Relaxed structures from a DFT study of an O vacancy holding one H in amorphous Ga2O3

They can include metastable forms and reference structures, such as a clean host or a free molecule. Learned potentials proposed many of the starting structures, and made any amorphous part.

A periodic cell (72 Ga, 1 H and 107 O atoms, charge +1), relaxed in r2SCAN:
180
Lattice="12.9124 0 0 0 12.9124 0 0 0 12.9124" pbc="T T T"
Ga 10.277 6.521 0.006
O 4.212 6.905 0.068
O 4.806 3.116 0.173
Ga 0.277 3.324 0.751
O 0.417 8.818 0.768
Ga 7.931 2.097 0.894
O 11.311 3.386 0.94
O 0.917 1.636 0.986
O 7.407 10.315 1.015
O 7.008 0.527 1.126
O 9.246 5.181 1.098
Ga 8.212 11.988 1.053
Ga 7.442 5.174 1.346
Ga 0.869 10.52 1.286
O 11.504 6.229 1.363
Ga 0.45 6.426 1.395
Ga 3.824 9.498 1.449
O 2.716 10.914 1.544
Ga 10.971 0.259 1.614
O 0.153 12.215 1.646
O 4.449 5.051 1.718
O 9.975 11.598 1.706
O 6.992 3.429 1.822
O 1.037 4.64 1.796
Ga 3.743 12.478 1.779
O 9.39 1.419 1.859
Ga 4.704 6.957 2.023
Ga 5.082 3.288 2.051
O 2.954 7.991 2.148
O 5.397 8.839 2.107
O 4.809 1.411 2.316
Ga 10.671 4.635 2.258
O 6.731 6.521 2.343
O 5.225 11.632 2.511
Ga 0.771 0.857 2.741
Ga 6.614 10.148 2.821
Ga 6.356 0.291 2.908
O 2.603 0.301 3.026
O 11.75 1.046 3.061
O 0.432 7.085 3.147
O 7.764 11.82 3.112
O 0.92 10.028 3.226
Ga 1.705 8.371 3.421
Ga 9.443 10.953 3.402
O 9.553 3.661 3.517
Ga 9.091 1.897 3.637
Ga 0.781 4.345 3.63
O 8.531 9.394 3.635
O 11.921 4.877 3.714
O 1.218 2.555 3.756
O 4.315 3.378 3.861
O 4.609 6.568 3.933
Ga 3.798 1.505 3.979
O 7.308 1.612 4.018
O 9.757 6.391 3.985
Ga 11.727 6.772 4.122
Ga 6.436 6.478 4.152
O 11.114 8.542 4.379
Ga 3.729 5.04 4.471
Ga 1.465 11.282 4.47
O 10.87 11.331 4.527
O 5.316 0.317 4.599
O 0.589 12.877 4.587
O 1.937 5.298 4.723
O 5.977 10.209 4.677
Ga 11.587 0.241 4.805
O 7.191 4.895 4.78
Ga 9.057 4.884 4.775
Ga 9.189 8.048 4.753
O 3.182 10.735 4.925
O 9.809 0.897 5.002
Ga 4.809 11.559 5.093
O 7.254 7.669 5.234
O 2.202 8.103 5.219
Ga 11.691 9.908 5.439
Ga 1.208 1.78 5.463
O 2.95 1.129 5.58
Ga 6.619 1.213 5.745
O 12.287 1.785 5.782
O 12.451 6.484 5.932
O 0.489 10.477 5.854
Ga 6.157 3.869 5.964
O 4.774 5.066 6.08
Ga 6.463 9.085 6.055
Ga 1.366 6.756 6.183
Ga 3.1 9.372 6.246
O 5.243 2.3 6.436
O 9.899 4.567 6.405
O 7.66 2.889 6.462
O 9.588 7.524 6.485
Ga 9.427 0.364 6.728
O 7.627 0.046 6.77
O 4.732 8.674 6.806
O 1.769 2.893 6.89
O 4.998 12.007 6.928
O 11.003 12.392 7.003
Ga 11.301 5.593 7.071
Ga 3.482 2.04 7.195
O 7.543 10.076 7.175
O 11.674 9.405 7.269
Ga 11.907 2.42 7.397
O 2.259 5.684 7.395
H 7.437 5.508 7.517
Ga 8.915 3.496 7.567
O 12.342 4.178 7.726
Ga 4.045 5.341 7.734
O 1.303 8.165 7.721
Ga 0.603 9.947 7.654
O 2.502 10.443 7.651
Ga 6.604 11.579 7.744
O 10.046 1.945 7.753
Ga 10.444 8.2 7.889
Ga 1.308 4.232 8.119
O 3.098 0.605 8.355
O 3.84 3.626 8.391
Ga 3.727 11.63 8.407
O 10.797 6.433 8.644
Ga 11.868 12.571 8.606
Ga 6.904 6.425 8.664
O 5.046 6.468 8.706
Ga 4.946 8.643 8.714
O 12.577 1.402 8.759
O 6.782 8.284 8.866
O 5.132 10.488 8.965
O 0.124 11.209 9.043
Ga 7.961 9.725 9.206
O 9.161 3.851 9.313
O 9.66 8.936 9.325
O 7.636 11.633 9.275
Ga 1.779 7.713 9.445
Ga 9.934 1.713 9.71
O 1.448 3.424 9.722
O 8.17 1.358 9.846
O 1.179 6.061 9.777
Ga 9.73 5.523 9.878
O 10.562 12.843 9.888
O 3.538 8.227 9.965
Ga 2.533 0.714 10.129
O 8.042 6.269 10.127
Ga 4.28 3.53 10.173
O 6.077 3.859 10.184
O 3.169 11.873 10.279
Ga 0.079 2.44 10.48
O 0.767 8.868 10.567
O 3.728 1.902 10.834
O 11.127 2.559 10.832
Ga 7.287 2.696 10.782
Ga 0.11 10.582 10.807
Ga 7.355 12.65 10.838
O 0.941 0.886 11.071
O 8.352 9.896 11.12
Ga 1.563 5.016 11.21
Ga 9.961 8.959 11.233
O 3.461 4.808 11.285
O 11.192 10.481 11.352
O 6.348 1.211 11.493
O 10.392 5.2 11.546
O 6.168 8.28 11.599
O 6.057 11.401 11.604
Ga 10.43 12.139 11.597
Ga 4.302 8.109 11.655
Ga 4.215 11.394 11.692
Ga 7.367 6.87 11.751
O 11.271 7.75 11.771
O 0.417 3.734 11.919
Ga 0.148 7.995 12.082
O 8.567 2.865 12.241
Ga 6.911 9.869 12.239
O 8.716 12.434 12.156
Ga 4.748 1.477 12.335
Ga 10.347 3.505 12.26
O 0.895 11.319 12.261
O 1.038 6.431 12.536
O 8.866 7.643 12.467
O 3.978 9.73 12.474
O 6.572 5.457 12.615
O 11.432 0.34 12.713
Ga 4.634 5.052 12.75
Ga 0.432 0.151 12.776
O 3.889 12.854 12.87

A periodic cell (72 Ga, 1 H and 107 O atoms, charge +1), relaxed in HSE06:
180
Lattice="12.9124 0 0 0 12.9124 0 0 0 12.9124" pbc="T T T"
Ga 10.274 6.526 0.003
O 4.215 6.909 0.065
O 4.811 3.114 0.164
Ga 0.265 3.329 0.745
O 0.417 8.848 0.764
Ga 7.946 2.11 0.912
O 11.302 3.41 0.928
O 0.89 1.643 0.977
O 7.41 10.313 1.014
O 7.044 0.534 1.134
O 9.237 5.197 1.103
Ga 8.213 11.981 1.054
Ga 7.434 5.183 1.337
Ga 0.884 10.532 1.286
O 11.489 6.233 1.365
Ga 0.43 6.399 1.409
Ga 3.826 9.498 1.453
O 2.729 10.919 1.55
Ga 10.961 0.273 1.611
O 0.171 12.219 1.637
O 4.454 5.049 1.701
O 9.972 11.614 1.716
O 6.994 3.44 1.816
O 1.017 4.626 1.81
Ga 3.756 12.482 1.773
O 9.406 1.446 1.874
Ga 5.086 3.29 2.038
Ga 4.701 6.953 2.02
O 5.396 8.843 2.113
O 2.964 7.996 2.158
O 4.85 1.417 2.315
Ga 10.66 4.644 2.256
O 6.716 6.513 2.344
O 5.237 11.643 2.498
Ga 0.781 0.855 2.725
Ga 6.607 10.158 2.819
Ga 6.37 0.293 2.907
O 2.623 0.36 2.98
O 11.759 1.032 3.054
O 0.422 7.087 3.144
O 7.765 11.816 3.111
O 0.939 10.019 3.225
Ga 1.703 8.358 3.419
Ga 9.442 10.956 3.402
O 9.552 3.674 3.529
Ga 0.766 4.338 3.642
O 8.534 9.403 3.633
Ga 9.101 1.907 3.652
O 11.913 4.89 3.712
O 1.182 2.55 3.766
O 4.288 3.377 3.834
O 4.599 6.545 3.925
Ga 3.818 1.508 3.964
O 7.325 1.605 4.028
O 9.756 6.404 4.002
Ga 6.422 6.472 4.149
Ga 11.722 6.779 4.132
O 11.113 8.543 4.398
Ga 3.714 5.028 4.467
Ga 1.455 11.252 4.484
O 10.862 11.331 4.539
O 5.328 0.315 4.593
O 0.607 12.857 4.553
O 1.926 5.292 4.724
Ga 9.175 8.06 4.75
O 5.97 10.224 4.675
Ga 11.597 0.229 4.779
O 7.189 4.905 4.797
Ga 9.053 4.899 4.779
O 3.18 10.744 4.938
O 9.829 0.903 5.008
Ga 4.807 11.57 5.105
O 7.228 7.683 5.205
O 2.188 8.105 5.228
Ga 1.223 1.743 5.446
Ga 11.674 9.907 5.46
O 2.967 1.115 5.559
Ga 6.624 1.211 5.745
O 12.314 1.71 5.808
O 12.445 6.483 5.946
O 0.472 10.479 5.865
Ga 6.159 3.876 5.981
Ga 6.456 9.094 6.042
O 4.755 5.045 6.076
Ga 1.357 6.765 6.205
Ga 3.098 9.373 6.247
O 5.246 2.299 6.421
O 9.896 4.579 6.405
O 7.649 2.896 6.484
O 9.52 7.598 6.492
Ga 9.43 0.354 6.724
O 7.63 0.049 6.77
O 4.73 8.689 6.805
O 1.788 2.852 6.873
O 5.001 12.02 6.931
O 10.973 12.361 7.04
Ga 11.326 5.555 7.079
Ga 3.498 2.014 7.181
O 7.521 10.074 7.179
O 11.684 9.383 7.276
Ga 11.907 2.379 7.397
O 2.238 5.665 7.4
H 7.436 5.523 7.498
Ga 8.927 3.493 7.56
O 2.499 10.45 7.645
O 12.36 4.137 7.689
Ga 4.031 5.335 7.727
O 1.322 8.172 7.736
Ga 0.603 9.945 7.66
Ga 6.601 11.579 7.747
O 10.049 1.938 7.751
Ga 10.438 8.191 7.882
Ga 1.325 4.179 8.081
O 3.102 0.601 8.358
O 3.83 3.62 8.387
Ga 3.724 11.633 8.403
O 10.784 6.418 8.619
Ga 11.855 12.557 8.621
Ga 6.895 6.436 8.652
O 5.041 6.467 8.676
Ga 4.95 8.659 8.709
O 12.567 1.386 8.772
O 6.774 8.289 8.88
O 5.13 10.501 8.95
O 0.114 11.197 9.049
Ga 7.965 9.723 9.201
O 9.18 3.852 9.298
O 9.66 8.924 9.323
O 7.632 11.627 9.275
Ga 1.795 7.74 9.467
Ga 9.94 1.714 9.712
O 1.421 3.453 9.715
O 1.19 6.108 9.819
O 8.181 1.357 9.864
Ga 9.718 5.523 9.867
O 10.564 12.85 9.906
O 3.562 8.235 9.97
Ga 2.539 0.706 10.134
O 8.03 6.263 10.113
Ga 4.276 3.528 10.169
O 6.072 3.832 10.192
O 3.187 11.878 10.282
Ga 0.081 2.448 10.485
O 0.78 8.877 10.593
O 3.728 1.902 10.828
O 11.128 2.567 10.832
Ga 7.279 2.677 10.795
Ga 0.108 10.58 10.815
Ga 7.359 12.638 10.84
O 0.952 0.903 11.073
O 8.359 9.887 11.111
Ga 1.564 5.029 11.212
Ga 9.969 8.957 11.225
O 3.46 4.798 11.287
O 11.191 10.482 11.347
O 6.344 1.191 11.487
O 10.371 5.208 11.539
O 6.177 8.282 11.613
O 6.063 11.386 11.599
Ga 10.428 12.133 11.603
Ga 7.37 6.871 11.738
Ga 4.316 8.12 11.664
Ga 4.226 11.394 11.696
O 11.276 7.759 11.784
O 0.429 3.74 11.919
Ga 0.153 7.996 12.099
O 8.564 2.866 12.248
Ga 6.929 9.867 12.238
O 8.716 12.412 12.157
Ga 4.749 1.481 12.325
Ga 10.338 3.515 12.25
O 0.894 11.338 12.25
O 8.87 7.64 12.448
O 3.98 9.735 12.48
O 6.57 5.468 12.609
O 1.027 6.432 12.565
O 11.427 0.331 12.718
Ga 4.636 5.055 12.743
Ga 0.426 0.157 12.772
O 3.909 12.855 12.867

A periodic cell (72 Ga and 108 O atoms), relaxed in r2SCAN:
180
Lattice="12.9124 0 0 0 12.9124 0 0 0 12.9124" pbc="T T T"
Ga 10.249 6.546 0.021
O 4.201 6.903 0.1
O 4.72 3.102 0.193
Ga 0.271 3.326 0.758
O 0.398 8.83 0.771
Ga 7.918 2.065 0.89
O 0.914 1.637 0.984
O 11.309 3.409 0.956
O 7.388 10.278 0.999
Ga 8.207 11.944 1.026
O 7.017 0.483 1.119
O 9.226 5.194 1.099
Ga 0.869 10.524 1.284
Ga 7.422 5.162 1.369
O 11.48 6.261 1.379
Ga 0.431 6.435 1.401
Ga 3.832 9.496 1.462
O 2.715 10.905 1.53
Ga 10.97 0.239 1.61
O 0.156 12.215 1.636
O 4.471 5.048 1.733
O 9.964 11.582 1.702
O 9.409 1.419 1.823
O 6.963 3.405 1.788
O 1.032 4.649 1.797
Ga 3.743 12.47 1.778
Ga 4.707 6.948 2.048
Ga 5.055 3.259 2.053
O 5.396 8.828 2.134
O 2.953 7.997 2.162
O 4.803 1.358 2.307
Ga 10.655 4.657 2.266
O 6.735 6.523 2.365
O 5.21 11.605 2.533
Ga 0.765 0.858 2.747
Ga 6.623 10.119 2.848
Ga 6.351 0.247 2.9
O 2.588 0.271 3.037
O 11.759 1.023 3.056
O 0.426 7.097 3.15
O 7.753 11.771 3.107
O 0.93 10.041 3.23
Ga 1.702 8.378 3.43
Ga 9.44 10.934 3.405
O 9.543 3.669 3.491
Ga 9.095 1.907 3.597
Ga 0.783 4.34 3.633
O 8.525 9.368 3.636
O 11.925 4.88 3.708
O 1.208 2.547 3.764
O 4.213 3.335 3.796
O 7.311 1.575 3.904
O 4.601 6.548 3.945
Ga 3.79 1.475 3.978
O 9.747 6.365 3.987
Ga 11.715 6.768 4.119
Ga 6.43 6.453 4.179
O 11.093 8.537 4.367
Ga 3.74 4.997 4.479
Ga 1.474 11.292 4.481
O 10.872 11.32 4.515
O 5.324 0.323 4.642
O 0.593 12.884 4.618
O 1.937 5.295 4.729
O 5.983 10.2 4.718
Ga 11.596 0.239 4.827
Ga 9.031 4.847 4.791
O 7.174 4.876 4.768
Ga 9.172 8.013 4.757
O 9.824 0.9 4.936
O 3.188 10.748 4.956
Ga 4.824 11.561 5.143
O 2.195 8.107 5.226
O 7.243 7.661 5.266
Ga 11.683 9.896 5.427
Ga 1.219 1.794 5.49
O 2.97 1.136 5.596
Ga 6.662 1.352 5.668
O 12.291 1.818 5.782
O 0.481 10.462 5.846
O 12.443 6.506 5.918
O 4.73 5.036 6.076
Ga 6.424 9.058 6.106
O 7.831 2.798 6.249
Ga 1.357 6.74 6.16
Ga 6.302 4.02 6.254
Ga 3.074 9.376 6.272
O 9.917 4.556 6.398
O 5.328 2.371 6.523
O 9.637 7.47 6.479
O 7.66 0.091 6.661
Ga 9.44 0.524 6.689
O 4.693 8.654 6.831
O 1.814 2.913 6.888
O 5.04 11.868 7.012
O 10.999 12.479 6.957
Ga 11.254 5.647 7.051
Ga 3.543 2.049 7.202
O 7.538 10.061 7.198
O 11.637 9.431 7.267
Ga 11.823 2.49 7.366
O 2.211 5.705 7.432
Ga 8.737 3.676 7.588
O 7.255 4.932 7.621
Ga 6.763 11.69 7.624
O 10.001 2.022 7.739
O 12.329 4.226 7.694
Ga 3.993 5.321 7.709
O 1.268 8.184 7.721
Ga 0.576 9.97 7.658
O 2.473 10.466 7.656
Ga 10.416 8.217 7.899
Ga 1.268 4.221 8.108
O 3.157 0.594 8.351
O 3.837 3.628 8.419
Ga 3.762 11.542 8.479
Ga 11.841 12.645 8.577
O 12.552 1.474 8.727
O 4.983 6.435 8.716
O 10.788 6.455 8.663
Ga 4.895 8.528 8.748
Ga 6.827 6.288 8.756
O 6.766 8.18 8.777
O 0.077 11.254 9.025
Ga 7.858 9.687 9.187
O 4.991 10.31 9.195
O 9.256 3.821 9.349
O 9.6 8.951 9.311
O 7.546 11.633 9.271
Ga 1.697 7.693 9.444
Ga 9.883 1.83 9.678
O 1.43 3.441 9.724
O 10.52 0.009 9.845
O 8.122 1.388 9.849
O 1.052 6.066 9.8
Ga 9.761 5.515 9.903
O 3.451 8.099 10.005
Ga 2.519 0.725 10.092
O 8.044 6.228 10.147
Ga 4.236 3.549 10.203
O 6.029 3.9 10.305
O 3.123 11.883 10.293
Ga 0.055 2.448 10.47
O 0.702 8.887 10.553
O 3.696 1.909 10.838
Ga 7.247 2.707 10.821
Ga 0.061 10.608 10.784
Ga 7.322 12.665 10.835
O 11.117 2.546 10.872
O 0.922 0.888 11.045
O 8.274 9.875 11.087
Ga 1.521 5.03 11.21
Ga 9.913 8.989 11.211
O 3.418 4.829 11.307
O 11.138 10.52 11.307
O 6.319 1.22 11.526
Ga 10.414 12.202 11.543
O 10.409 5.215 11.578
O 6.129 8.25 11.559
O 6.043 11.426 11.637
Ga 4.253 8.081 11.664
Ga 4.203 11.369 11.663
Ga 7.347 6.859 11.763
O 11.226 7.794 11.786
O 0.408 3.73 11.927
Ga 0.11 8.017 12.081
O 8.7 12.423 12.131
Ga 6.849 9.853 12.226
O 0.863 11.318 12.244
Ga 4.701 1.468 12.341
O 8.555 2.869 12.251
Ga 10.339 3.509 12.281
O 1.001 6.451 12.54
O 8.832 7.656 12.469
O 3.998 9.716 12.483
O 6.551 5.459 12.639
O 11.429 0.335 12.707
Ga 0.429 0.156 12.762
Ga 4.612 5.049 12.768
O 3.866 12.832 12.864

A periodic cell (72 Ga, 1 H and 107 O atoms, net moment 1 μB), relaxed in r2SCAN:
180
Lattice="12.9124 0 0 0 12.9124 0 0 0 12.9124" pbc="T T T"
O 4.189 6.866 0.113
O 4.75 3.064 0.178
Ga 0.269 3.338 0.722
O 0.379 8.755 0.831
Ga 7.907 2.068 0.863
O 11.31 3.43 0.905
O 0.888 1.649 0.959
O 7.395 10.274 1.014
Ga 8.199 11.94 1.03
O 7.035 0.485 1.121
O 9.234 5.19 1.086
O 11.481 6.262 1.346
Ga 0.873 10.485 1.305
Ga 7.429 5.171 1.352
Ga 0.417 6.51 1.434
Ga 3.809 9.442 1.387
Ga 10.933 0.296 1.585
O 2.712 10.848 1.576
O 0.201 12.199 1.633
O 4.5 5.02 1.728
O 9.967 11.613 1.694
Ga 3.757 12.413 1.694
O 9.412 1.478 1.821
O 6.987 3.413 1.783
O 1.011 4.683 1.76
Ga 5.081 3.24 2.039
Ga 4.705 6.924 2.055
O 5.373 8.815 2.105
Ga 10.665 4.663 2.25
O 2.928 7.956 2.155
O 4.859 1.359 2.298
O 6.734 6.485 2.396
O 5.225 11.613 2.515
Ga 0.798 0.856 2.7
Ga 6.586 10.134 2.835
Ga 6.358 0.244 2.895
O 2.624 0.301 2.936
O 11.777 1.049 3.011
O 7.758 11.79 3.113
O 0.411 7.096 3.208
O 0.908 10.004 3.248
Ga 9.437 10.95 3.386
O 9.543 3.705 3.512
Ga 1.72 8.361 3.458
Ga 9.095 1.942 3.6
Ga 0.783 4.357 3.599
O 8.524 9.388 3.596
O 1.195 2.562 3.732
O 11.92 4.885 3.698
O 4.211 3.316 3.782
Ga 3.801 1.455 3.912
O 7.32 1.591 3.905
O 4.579 6.515 3.947
O 9.752 6.397 4.04
Ga 6.403 6.416 4.208
Ga 11.698 6.766 4.181
O 11.081 8.533 4.429
Ga 3.738 4.956 4.495
Ga 1.445 11.259 4.489
O 10.879 11.34 4.488
O 0.617 12.877 4.543
Ga 11.627 0.248 4.739
O 5.34 0.323 4.657
O 1.935 5.295 4.712
O 5.96 10.239 4.712
Ga 9.063 4.879 4.831
Ga 9.127 8.061 4.756
O 9.866 0.929 4.931
O 7.216 4.926 4.929
O 3.172 10.769 4.965
O 7.167 7.729 5.178
Ga 4.803 11.584 5.18
O 2.208 8.111 5.26
Ga 1.256 1.809 5.445
O 2.989 1.121 5.537
Ga 11.648 9.924 5.454
Ga 6.669 1.361 5.647
O 12.34 1.748 5.81
O 0.45 10.479 5.869
O 12.45 6.437 5.965
O 4.744 4.994 6.071
Ga 6.437 9.111 6.098
O 7.888 2.792 6.237
Ga 1.382 6.697 6.152
Ga 3.092 9.402 6.277
Ga 6.333 4.016 6.393
O 9.958 4.584 6.452
O 9.372 7.663 6.528
O 7.673 0.114 6.645
O 5.365 2.357 6.569
Ga 9.475 0.443 6.653
O 1.871 2.956 6.815
O 4.72 8.794 6.912
O 10.943 12.33 6.985
Ga 3.559 2.069 7.13
O 5.008 11.819 7.074
Ga 11.426 5.483 7.165
O 7.556 10.115 7.179
O 11.634 9.378 7.265
Ga 11.989 2.364 7.443
O 2.281 5.72 7.418
Ga 8.932 3.459 7.538
Ga 6.766 11.729 7.597
H 6.926 4.689 7.739
Ga 4.088 5.435 7.71
Ga 0.562 9.889 7.661
O 2.43 10.445 7.658
O 10.096 1.932 7.76
O 12.458 4.1 7.838
O 1.22 8.105 7.755
Ga 10.39 8.182 7.875
Ga 1.497 4.163 8.243
O 3.131 0.662 8.281
O 3.754 3.755 8.443
Ga 7.04 6.686 8.442
Ga 3.61 11.647 8.495
O 10.802 6.429 8.627
O 5.141 6.581 8.591
Ga 11.787 12.484 8.596
O 12.539 1.272 8.78
Ga 4.837 8.63 8.834
O 6.692 8.471 9.008
O 0.053 11.137 9.04
Ga 7.944 9.803 9.227
O 9.152 3.836 9.286
O 9.624 8.947 9.323
O 7.484 11.664 9.274
Ga 1.687 7.536 9.43
O 4.661 10.381 9.482
O 1.531 2.946 9.622
Ga 9.907 1.68 9.704
O 1.208 5.791 9.747
O 8.132 1.363 9.82
Ga 9.676 5.524 9.838
O 10.485 12.793 9.881
Ga 2.419 0.963 10.006
O 8.016 6.314 10.04
O 3.433 7.939 10.015
Ga 4.277 3.554 10.196
O 6.055 3.887 10.264
O 2.954 12.057 10.263
Ga 0.025 2.379 10.514
O 0.721 8.775 10.546
O 3.785 1.9 10.791
O 11.092 2.543 10.832
Ga 7.262 2.697 10.78
Ga 0.103 10.532 10.789
Ga 7.311 12.657 10.875
O 0.88 0.85 11.117
O 8.337 9.945 11.135
Ga 9.914 8.947 11.222
O 3.443 4.807 11.339
O 11.175 10.446 11.35
Ga 1.592 5.098 11.388
Ga 4.194 11.262 11.373
O 6.36 1.227 11.545
O 10.348 5.204 11.512
O 6.116 8.255 11.649
O 6.042 11.414 11.646
Ga 10.418 12.104 11.6
Ga 7.326 6.852 11.677
Ga 4.242 8.044 11.676
O 11.236 7.744 11.77
O 0.448 3.74 11.867
Ga 0.089 8.025 12.107
O 8.554 2.861 12.223
Ga 10.309 3.519 12.247
Ga 6.868 9.855 12.235
O 8.711 12.443 12.152
Ga 4.703 1.41 12.321
O 0.846 11.216 12.284
O 8.827 7.633 12.412
O 3.902 9.697 12.408
O 6.575 5.454 12.613
O 1.027 6.477 12.552
O 11.431 0.303 12.703
Ga 0.441 0.095 12.773
Ga 4.663 5.015 12.773
O 3.891 12.759 12.797
Ga 10.235 6.517 12.899

A periodic cell (72 Ga, 1 H and 107 O atoms, net moment 1 μB), relaxed in HSE06:
180
Lattice="12.9124 0 0 0 12.9124 0 0 0 12.9124" pbc="T T T"
O 4.196 6.872 0.114
O 4.758 3.064 0.176
Ga 0.256 3.34 0.711
O 0.382 8.774 0.83
Ga 7.922 2.083 0.885
O 11.3 3.452 0.889
O 0.859 1.653 0.951
O 7.396 10.275 1.012
Ga 8.198 11.935 1.032
O 7.066 0.495 1.129
O 9.226 5.209 1.094
O 11.469 6.265 1.343
Ga 0.886 10.492 1.301
Ga 7.422 5.183 1.351
Ga 0.4 6.485 1.441
Ga 3.811 9.439 1.385
Ga 10.924 0.305 1.581
O 2.724 10.851 1.57
O 0.219 12.2 1.621
O 4.509 5.023 1.721
O 9.962 11.626 1.704
Ga 3.765 12.414 1.685
O 9.426 1.499 1.837
O 6.991 3.426 1.786
O 0.994 4.671 1.764
Ga 5.085 3.244 2.032
Ga 4.71 6.926 2.056
O 5.373 8.823 2.106
Ga 10.656 4.671 2.246
O 2.941 7.962 2.164
O 4.891 1.369 2.303
O 6.726 6.483 2.405
O 5.235 11.625 2.502
Ga 0.806 0.852 2.685
Ga 6.576 10.146 2.831
Ga 6.37 0.246 2.894
O 2.64 0.346 2.894
O 11.784 1.032 3.003
O 7.756 11.783 3.112
O 0.406 7.098 3.2
O 0.93 10 3.246
Ga 9.436 10.951 3.387
O 9.543 3.716 3.521
Ga 1.72 8.353 3.452
Ga 9.105 1.95 3.617
Ga 0.772 4.353 3.601
O 8.532 9.393 3.601
O 1.165 2.559 3.739
O 11.916 4.897 3.688
O 4.191 3.318 3.762
Ga 3.817 1.457 3.898
O 7.339 1.578 3.915
O 4.579 6.502 3.943
O 9.755 6.406 4.056
Ga 6.399 6.419 4.215
Ga 11.698 6.772 4.186
O 11.086 8.536 4.441
Ga 3.731 4.95 4.488
Ga 1.439 11.24 4.501
O 10.87 11.343 4.502
O 0.632 12.862 4.513
Ga 11.639 0.24 4.72
O 5.35 0.32 4.655
O 1.93 5.294 4.702
O 5.953 10.251 4.71
Ga 9.061 4.891 4.836
Ga 9.125 8.069 4.756
O 9.889 0.94 4.94
O 7.218 4.942 4.952
O 3.171 10.778 4.977
O 7.156 7.742 5.169
Ga 4.801 11.592 5.195
O 2.199 8.113 5.261
Ga 1.267 1.789 5.433
O 2.997 1.11 5.516
Ga 11.635 9.925 5.472
Ga 6.675 1.359 5.649
O 12.367 1.683 5.838
O 0.436 10.48 5.875
O 12.452 6.432 5.968
O 4.731 4.977 6.063
Ga 6.431 9.121 6.088
O 7.88 2.798 6.244
Ga 1.382 6.694 6.151
Ga 3.087 9.403 6.278
Ga 6.325 4.014 6.399
O 9.96 4.587 6.448
O 9.352 7.712 6.529
O 5.363 2.349 6.56
O 7.681 0.119 6.651
Ga 9.483 0.434 6.651
O 1.891 2.934 6.8
O 4.716 8.812 6.909
O 10.914 12.299 7.019
Ga 3.565 2.045 7.114
O 5.015 11.831 7.082
Ga 11.436 5.466 7.164
O 7.536 10.117 7.185
O 11.643 9.36 7.271
Ga 11.995 2.343 7.447
O 2.271 5.706 7.409
Ga 8.944 3.453 7.528
O 2.426 10.457 7.649
Ga 6.772 11.735 7.6
Ga 4.081 5.431 7.698
Ga 0.564 9.886 7.665
O 10.101 1.926 7.757
O 12.473 4.081 7.808
H 6.878 4.644 7.775
O 1.242 8.114 7.766
Ga 10.386 8.179 7.874
Ga 1.517 4.136 8.22
O 3.134 0.661 8.282
O 3.745 3.765 8.449
Ga 7.028 6.694 8.436
Ga 3.608 11.647 8.495
O 10.791 6.42 8.61
O 5.13 6.592 8.557
Ga 11.777 12.472 8.608
O 12.522 1.26 8.793
Ga 4.834 8.637 8.828
O 6.684 8.473 9.014
O 0.043 11.125 9.045
Ga 7.94 9.799 9.225
O 9.167 3.838 9.267
O 9.618 8.939 9.321
O 7.481 11.66 9.276
Ga 1.696 7.549 9.445
O 4.647 10.38 9.478
O 1.518 2.938 9.606
Ga 9.915 1.678 9.703
O 8.145 1.366 9.838
Ga 9.663 5.524 9.825
O 1.224 5.81 9.759
O 10.488 12.797 9.896
Ga 2.424 0.966 10.007
O 8.004 6.309 10.033
O 3.446 7.941 10.021
Ga 4.273 3.563 10.198
O 6.051 3.87 10.283
O 2.974 12.07 10.263
Ga 0.027 2.38 10.517
O 0.723 8.772 10.566
O 3.776 1.914 10.792
O 11.093 2.548 10.83
Ga 7.255 2.68 10.793
Ga 0.094 10.522 10.792
Ga 7.312 12.646 10.879
O 0.888 0.861 11.122
O 8.337 9.935 11.129
Ga 9.915 8.944 11.216
O 11.169 10.444 11.345
O 3.441 4.805 11.352
Ga 1.593 5.111 11.392
Ga 4.2 11.261 11.373
O 6.351 1.208 11.532
O 10.326 5.21 11.505
O 6.045 11.399 11.638
Ga 10.413 12.097 11.604
Ga 7.328 6.854 11.669
Ga 4.253 8.051 11.68
O 6.122 8.255 11.658
O 11.236 7.75 11.78
O 0.458 3.745 11.862
Ga 0.086 8.026 12.124
O 8.549 2.861 12.233
Ga 10.301 3.526 12.233
Ga 6.878 9.852 12.234
O 8.708 12.421 12.152
Ga 4.701 1.417 12.312
O 0.836 11.224 12.272
O 8.828 7.632 12.399
O 3.906 9.699 12.409
O 6.575 5.468 12.615
O 1.014 6.476 12.569
O 11.424 0.291 12.708
Ga 0.433 0.095 12.767
Ga 4.667 5.02 12.774
O 3.91 12.763 12.796
Ga 10.229 6.519 12.895
